Relaxed crystal structures

MgCdSn2P4 (I-4), relaxed in HSE06+D3:
{"group": "I-4", "cell": {"a": 5.838, "c": 11.36}, "sites": [["Mg", "2a", 0, 0, 0], ["Cd", "2c", 0, 0.5, 0.25], ["Sn", "2b", 0, 0, 0.5], ["Sn", "2d", 0, 0.5, 0.75], ["P", "8g", 0.2447, 0.2534, 0.6234]]}

Rb2Cd3SnP4 (Cm), relaxed in HSE06+D3:
{"group": "Cm", "cell": {"a": 17.918, "b": 4.252, "c": 7.407, "beta": 114.49}, "sites": [["Rb", "2a", 0, 0, 0], ["Rb", "2a", 0.4976, 0, 0.4814], ["Cd", "2a", 0.1725, 0, 0.5126], ["Cd", "2a", 0.2979, 0, 0.9669], ["Cd", "2a", 0.6735, 0, 0.9848], ["Sn", "2a", 0.8074, 0, 0.454], ["P", "2a", 0.1304, 0, 0.7921], ["P", "2a", 0.3559, 0, 0.6794], ["P", "2a", 0.6529, 0, 0.3089], ["P", "2a", 0.8568, 0, 0.183]]}

Rb2Cd3SnP4 (P-3m1), relaxed in HSE06+D3:
{"group": "P-3m1", "cell": {"a": 8.52, "c": 8.139}, "sites": [["Rb", "1a", 0, 0, 0], ["Rb", "3e", 0.5, 0, 0], ["Sn", "2d", "1/3", "2/3", 0.3775], ["Cd", "6i", 0.1629, 0.8371, 0.6299], ["P", "2d", "1/3", "2/3", 0.6908], ["P", "6i", 0.1703, 0.8297, 0.2778]]}

Cd2Sn2As3P (C2), relaxed in HSE06+D3:
{"group": "C2", "cell": {"a": 13.143, "b": 6.02, "c": 5.987, "beta": 116.84}, "sites": [["Cd", "4c", 0.1203, 0, 0.8597], ["Sn", "4c", 0.1243, 0.4887, 0.3769], ["As", "2a", 0, 0.7379, 0], ["As", "4c", 0.2503, 0.7399, 0.749], ["P", "2b", 0, 0.2557, 0.5]]}

Cu2CdSnSeS3 (Cm), relaxed in HSE06+D3:
{"group": "Cm", "cell": {"a": 7.931, "b": 7.911, "c": 6.711, "beta": 125.89}, "sites": [["Cu", "4b", 0, 0.2362, 0], ["Cd", "2a", 0.4933, 0, 0.4784], ["Sn", "2a", 0.9886, 0, 0.486], ["Se", "2a", 0.3783, 0, 0.7709], ["S", "2a", 0.8843, 0, 0.7571], ["S", "4b", 0.3549, 0.2606, 0.2127]]}

Tl2CdSnTe4 (I-42m), relaxed in HSE06+D3:
{"group": "I-42m", "cell": {"a": 8.29, "c": 7.12}, "sites": [["Tl", "4c", 0, 0.5, 0], ["Cd", "2a", 0, 0, 0], ["Sn", "2b", 0, 0, 0.5], ["Te", "8i", 0.1842, 0.1842, 0.2595]]}
